Relaxed structures from a DFT study of the step O-H* + SiH3(NSi2H6) → O-SiH3* + disilazane on hydroxylated α-Al2O3(0001), with 15.3 bridging OH per nm²

They can include metastable forms, forms that only their symmetry keeps from distorting, and reference structures, such as a clean host or a free molecule. Many lattices were held, and may come from another functional. Learned potentials proposed many of the starting structures, and made any amorphous part.

A slab (49 Al, 23 H, 84 O and 1 Si atoms), relaxed in r2SCAN+rVV10 with the first 35 atoms held:
157
Lattice="12.5758 0 0 -6.2879 10.891 0 0 0 19" pbc="T T F"
Al 0.001 0 4.75
Al 8.085 1.556 4.75
Al 3.594 3.112 4.75
Al -0.897 4.668 4.75
Al 7.187 6.224 4.75
Al 2.696 7.78 4.75
Al -1.796 9.335 4.75
O 11.002 0.59 4.887
O 1.299 1.069 4.887
O 3.871 1.453 4.887
O 6.511 2.146 4.887
O 9.383 2.625 4.887
O -0.621 3.009 4.887
O 2.019 3.702 4.887
O 4.892 4.181 4.887
O 7.464 4.565 4.887
O -2.472 5.258 4.887
O 0.401 5.737 4.887
O 2.972 6.121 4.887
O 5.612 6.814 4.887
O -4.091 7.293 4.887
O -1.519 7.677 4.887
O 1.121 8.369 4.887
O 3.994 8.848 4.887
O 6.565 9.233 4.887
O -3.37 9.925 4.887
O -0.498 10.404 4.887
O 2.074 10.788 4.887
Al 5.39 1.038 5.752
Al 0.899 2.594 5.752
Al 8.984 4.149 5.752
Al 4.492 5.705 5.752
Al 0.001 7.261 5.752
Al -4.49 8.817 5.752
Al 3.594 10.373 5.752
Al 2.696 0.519 6.029
Al 10.78 2.075 6.029
Al 6.289 3.631 6.029
Al 1.797 5.187 6.03
Al -2.694 6.742 6.029
Al 5.391 8.299 6.03
Al 0.898 9.855 6.028
O 4.276 0.066 7.028
O 6.788 0.559 7.027
O 9.598 0.933 7.028
O -0.215 1.623 7.028
O 2.297 2.115 7.025
O 5.107 2.488 7.027
O 7.869 3.178 7.029
O 10.381 3.671 7.025
O 0.617 4.046 7.028
O 3.376 4.736 7.032
O 5.889 5.226 7.025
O 8.7 5.6 7.027
O -1.112 6.289 7.031
O 1.399 6.782 7.028
O 4.205 7.154 7.032
O 6.97 7.846 7.027
O -3.093 8.338 7.025
O -0.281 8.711 7.027
O 2.478 9.403 7.028
O 4.991 9.895 7.026
O -4.774 10.268 7.026
Al 0.002 0.001 7.899
Al 8.086 1.555 7.9
Al 3.595 3.11 7.899
Al -0.897 4.665 7.899
Al 7.186 6.221 7.897
Al 2.693 7.782 7.896
Al -1.794 9.333 7.896
Al 5.389 1.037 8.358
Al 0.898 2.596 8.358
Al 8.981 4.15 8.358
Al 4.486 5.705 8.362
Al 0 7.261 8.359
Al -4.494 8.818 8.355
Al 3.593 10.375 8.358
O 8.362 0.119 9.212
O 11.187 0.48 9.213
O 1.112 0.965 9.211
O 3.87 1.675 9.209
O 6.697 2.032 9.214
O 9.197 2.52 9.212
O -0.624 3.236 9.204
O 2.208 3.588 9.211
O 4.708 4.074 9.211
O 7.462 4.788 9.209
O -2.286 5.146 9.212
O 0.222 5.638 9.226
O 2.957 6.342 9.227
O 5.799 6.701 9.207
O 8.296 7.187 9.208
O -1.523 7.899 9.207
O 1.307 8.258 9.216
O 3.807 8.742 9.206
O 6.564 9.459 9.207
O -3.186 9.814 9.21
O -0.684 10.297 9.21
Al 2.695 0.517 10.133
Al 10.782 2.077 10.133
Al 6.292 3.628 10.134
Al -2.703 6.74 10.127
Al 5.399 8.3 10.13
Al 0.901 9.852 10.132
Al 1.804 5.174 10.153
Al 12.553 0.022 10.469
Al 8.065 1.574 10.469
Al 3.578 3.126 10.465
Al -0.917 4.693 10.467
Al 7.161 6.243 10.466
Al 2.689 7.795 10.457
Al -1.823 9.356 10.461
O 9.607 1.103 11.313
O 5.117 2.651 11.311
O 0.626 4.216 11.295
O 8.704 5.766 11.309
H -0.617 6.887 11.337
O 4.237 7.323 11.279
O -2.948 8.224 11.347
O -0.28 8.873 11.305
O 5.138 9.781 11.347
O -4.768 10.436 11.31
O 6.942 0.435 11.353
H 4.821 0.601 11.393
O -0.421 1.547 11.37
O 2.447 1.999 11.351
H 0.337 2.157 11.383
O 7.662 3.096 11.373
O -2.039 3.562 11.355
H 8.416 3.711 11.394
O 3.175 4.644 11.369
O 6.039 5.109 11.353
H 3.921 5.267 11.397
O -1.324 6.221 11.367
O 1.593 6.687 11.437
O 6.769 7.767 11.368
H 7.526 8.379 11.39
O 2.273 9.306 11.378
H 3.031 9.917 11.413
O -2.219 10.875 11.371
H 7.329 0.155 12.187
H 9.773 1.362 12.22
H 2.835 1.718 12.184
H 5.279 2.914 12.217
H -1.646 3.278 12.184
H 0.819 4.387 12.22
H 6.434 4.827 12.183
H 8.873 6.022 12.215
H 4.401 7.488 12.207
H -2.566 7.946 12.184
H -0.134 9.129 12.217
H 5.509 9.489 12.183
H -4.6 10.685 12.218
Si 1.594 6.712 13.063
H 1.157 5.406 13.631
H 0.648 7.722 13.605
H 2.926 7.002 13.653

A slab (49 Al, 23 H, 84 O and 1 Si atoms), relaxed in rev-vdW-DF2 with the first 35 atoms held:
157
Lattice="12.5758 0 0 -6.2879 10.891 0 0 0 19" pbc="T T F"
Al 0.001 0 4.75
Al 8.085 1.556 4.75
Al 3.594 3.112 4.75
Al -0.897 4.668 4.75
Al 7.187 6.224 4.75
Al 2.696 7.78 4.75
Al -1.796 9.335 4.75
O 11.002 0.59 4.887
O 1.299 1.069 4.887
O 3.871 1.453 4.887
O 6.511 2.146 4.887
O 9.383 2.625 4.887
O -0.621 3.009 4.887
O 2.019 3.702 4.887
O 4.892 4.181 4.887
O 7.464 4.565 4.887
O -2.472 5.258 4.887
O 0.401 5.737 4.887
O 2.972 6.121 4.887
O 5.612 6.814 4.887
O -4.091 7.293 4.887
O -1.519 7.677 4.887
O 1.121 8.369 4.887
O 3.994 8.848 4.887
O 6.565 9.233 4.887
O -3.37 9.925 4.887
O -0.498 10.404 4.887
O 2.074 10.788 4.887
Al 5.39 1.038 5.752
Al 0.899 2.594 5.752
Al 8.984 4.149 5.752
Al 4.492 5.705 5.752
Al 0.001 7.261 5.752
Al -4.49 8.817 5.752
Al 3.594 10.373 5.752
Al 2.696 0.519 6.051
Al 10.78 2.075 6.052
Al 6.289 3.631 6.051
Al 1.797 5.187 6.052
Al -2.694 6.742 6.051
Al 5.39 8.299 6.052
Al 0.898 9.855 6.05
O 6.789 0.557 7.049
O 9.6 0.934 7.05
O 2.297 2.113 7.047
O 5.109 2.489 7.049
O 10.381 3.669 7.047
O 5.889 5.224 7.047
O 8.702 5.601 7.049
O 6.968 7.847 7.05
O -3.093 8.336 7.047
O -0.279 8.712 7.049
O 2.476 9.404 7.05
O 4.992 9.892 7.048
O -4.772 10.269 7.049
O 4.274 0.067 7.05
O -0.217 1.624 7.051
O 7.867 3.179 7.052
O 0.618 4.047 7.05
O 3.374 4.737 7.054
O -1.114 6.29 7.053
O 1.399 6.78 7.05
O 4.207 7.155 7.053
Al 0.002 0.001 7.931
Al 8.086 1.555 7.932
Al 3.595 3.11 7.931
Al -0.897 4.665 7.932
Al 7.185 6.221 7.93
Al 2.694 7.782 7.928
Al -1.794 9.333 7.928
Al 5.389 1.037 8.389
Al 0.898 2.596 8.391
Al 8.98 4.15 8.389
Al 4.486 5.705 8.394
Al 0 7.26 8.391
Al -4.494 8.818 8.387
Al 3.593 10.375 8.389
O -0.625 3.235 9.249
O 3.81 8.741 9.25
O 8.361 0.118 9.256
O 11.187 0.482 9.257
O 1.114 0.964 9.256
O 3.869 1.674 9.253
O 6.697 2.033 9.259
O 9.199 2.52 9.258
O 2.207 3.59 9.256
O 4.71 4.074 9.255
O 7.461 4.787 9.254
O -2.286 5.148 9.255
O 0.224 5.638 9.271
O 2.956 6.341 9.271
O 5.799 6.702 9.251
O 8.298 7.187 9.252
O -1.524 7.898 9.251
O 1.307 8.259 9.26
O 6.563 9.458 9.251
O -3.187 9.816 9.255
O -0.681 10.297 9.255
Al 2.696 0.518 10.188
Al 10.783 2.077 10.188
Al 6.293 3.627 10.188
Al 1.805 5.174 10.21
Al -2.702 6.74 10.181
Al 5.4 8.3 10.184
Al 0.903 9.851 10.186
Al 12.553 0.023 10.529
Al 8.065 1.574 10.53
Al 3.576 3.127 10.524
Al -0.917 4.694 10.527
Al 7.161 6.243 10.526
Al 2.688 7.795 10.517
Al -1.822 9.358 10.521
O 4.242 7.305 11.343
O 6.93 0.435 11.424
O 9.611 1.086 11.38
O -0.415 1.554 11.441
O 2.434 2.001 11.422
O 5.121 2.633 11.378
O 7.669 3.103 11.445
O -2.052 3.564 11.425
O 0.629 4.2 11.362
O 3.182 4.652 11.438
O 6.027 5.11 11.424
O 8.708 5.75 11.375
O -1.317 6.23 11.436
H -0.602 6.905 11.401
O 6.775 7.775 11.439
O -2.96 8.226 11.417
O -0.276 8.855 11.37
O 2.281 9.313 11.448
O 5.125 9.782 11.418
O -4.764 10.42 11.376
O -2.212 10.882 11.442
H 4.838 0.616 11.465
H 0.354 2.171 11.455
H 8.433 3.725 11.466
H 3.94 5.282 11.462
O 1.582 6.689 11.508
H 7.543 8.392 11.461
H 3.051 9.93 11.481
H 7.331 0.146 12.261
H 9.778 1.355 12.295
H 2.835 1.713 12.259
H 5.283 2.908 12.292
H -1.645 3.271 12.258
H 0.817 4.393 12.296
H 6.434 4.82 12.257
H 8.878 6.017 12.29
H 4.405 7.484 12.28
H -2.566 7.94 12.257
H -0.131 9.118 12.292
H 5.512 9.481 12.256
H -4.595 10.681 12.293
Si 1.606 6.706 13.15
H 1.152 5.391 13.714
H 2.958 6.979 13.732
H 0.669 7.735 13.704

A slab (49 Al, 23 H, 84 O and 1 Si atoms), relaxed in PBEsol with the first 35 atoms held:
157
Lattice="12.5758 0 0 -6.2879 10.891 0 0 0 19" pbc="T T F"
Al 0.001 0 4.75
Al 8.085 1.556 4.75
Al 3.594 3.112 4.75
Al -0.897 4.668 4.75
Al 7.187 6.224 4.75
Al 2.696 7.78 4.75
Al -1.796 9.335 4.75
O 11.002 0.59 4.887
O 1.299 1.069 4.887
O 3.871 1.453 4.887
O 6.511 2.146 4.887
O 9.383 2.625 4.887
O -0.621 3.009 4.887
O 2.019 3.702 4.887
O 4.892 4.181 4.887
O 7.464 4.565 4.887
O -2.472 5.258 4.887
O 0.401 5.737 4.887
O 2.972 6.121 4.887
O 5.612 6.814 4.887
O -4.091 7.293 4.887
O -1.519 7.677 4.887
O 1.121 8.369 4.887
O 3.994 8.848 4.887
O 6.565 9.233 4.887
O -3.37 9.925 4.887
O -0.498 10.404 4.887
O 2.074 10.788 4.887
Al 5.39 1.038 5.752
Al 0.899 2.594 5.752
Al 8.984 4.149 5.752
Al 4.492 5.705 5.752
Al 0.001 7.261 5.752
Al -4.49 8.817 5.752
Al 3.594 10.373 5.752
Al 2.696 0.519 6.044
Al 10.78 2.075 6.044
Al 6.289 3.631 6.044
Al 1.797 5.187 6.044
Al -2.694 6.742 6.044
Al 5.39 8.299 6.044
Al 0.898 9.855 6.043
O 4.275 0.067 7.041
O 6.787 0.556 7.04
O 9.601 0.933 7.04
O -0.217 1.625 7.041
O 2.296 2.113 7.038
O 5.11 2.488 7.04
O 7.867 3.18 7.042
O 10.38 3.669 7.039
O 0.619 4.046 7.041
O 3.375 4.738 7.045
O 5.888 5.224 7.037
O 8.703 5.6 7.04
O -1.114 6.291 7.044
O 1.397 6.78 7.04
O 4.208 7.154 7.044
O 6.968 7.848 7.04
O -3.094 8.335 7.038
O -0.279 8.711 7.04
O 2.477 9.405 7.04
O 4.991 9.893 7.039
O -4.771 10.268 7.039
Al 0.002 0.001 7.917
Al 8.086 1.555 7.918
Al 3.595 3.11 7.916
Al -0.896 4.665 7.918
Al 7.185 6.221 7.915
Al 2.693 7.782 7.911
Al -1.795 9.333 7.914
Al 5.388 1.037 8.374
Al 0.897 2.596 8.375
Al 8.98 4.149 8.374
Al 4.485 5.705 8.379
Al -0.001 7.261 8.376
Al -4.495 8.818 8.372
Al 3.593 10.376 8.374
O 8.362 0.12 9.236
O 11.188 0.481 9.239
O 1.112 0.965 9.236
O 3.87 1.676 9.232
O 6.698 2.031 9.239
O 9.197 2.52 9.237
O -0.623 3.238 9.231
O 2.207 3.587 9.238
O 4.708 4.073 9.234
O 7.461 4.789 9.232
O -2.286 5.147 9.237
O 2.956 6.343 9.248
O 5.798 6.701 9.233
O 8.295 7.187 9.232
O -1.524 7.9 9.231
O 1.309 8.26 9.237
O 3.81 8.741 9.23
O 6.564 9.46 9.231
O -3.186 9.814 9.236
O -0.683 10.296 9.237
O 0.222 5.638 9.251
Al 2.695 0.518 10.16
Al 10.783 2.079 10.161
Al 6.292 3.627 10.16
Al 1.804 5.172 10.183
Al -2.704 6.74 10.153
Al 5.4 8.301 10.159
Al 0.902 9.851 10.158
Al 12.552 0.024 10.505
Al 8.064 1.574 10.505
Al 3.576 3.127 10.5
Al -0.918 4.697 10.504
Al 7.158 6.243 10.501
Al 2.69 7.798 10.487
Al -1.824 9.358 10.498
O 5.121 2.632 11.348
O 0.628 4.205 11.342
O 8.706 5.748 11.345
O 4.24 7.302 11.315
O -0.276 8.85 11.34
O -4.765 10.419 11.347
O 6.937 0.428 11.398
H 4.839 0.62 11.424
O 9.611 1.086 11.352
O -0.416 1.557 11.412
O 2.44 1.994 11.396
H 0.355 2.176 11.417
O 7.668 3.105 11.414
O -2.045 3.559 11.402
H 8.435 3.729 11.423
O 3.18 4.654 11.407
O 6.034 5.102 11.399
H 3.936 5.29 11.424
O -1.322 6.235 11.407
H -0.608 6.916 11.36
O 6.774 7.777 11.409
O -2.957 8.22 11.391
H 7.545 8.396 11.42
O 2.279 9.313 11.42
O 5.131 9.777 11.393
H 3.052 9.931 11.445
O -2.214 10.885 11.413
O 1.579 6.689 11.464
H 7.375 0.111 12.206
H 2.882 1.679 12.203
H -1.593 3.237 12.201
H 6.487 4.782 12.199
H -2.523 7.904 12.202
H 5.559 9.447 12.201
H 9.78 1.385 12.257
H 5.286 2.934 12.252
H 0.819 4.447 12.267
H 8.88 6.041 12.251
H 4.388 7.5 12.251
H -0.113 9.111 12.259
H -4.593 10.707 12.254
Si 1.614 6.703 13.1
H 1.157 5.382 13.663
H 2.97 6.969 13.684
H 0.678 7.733 13.664
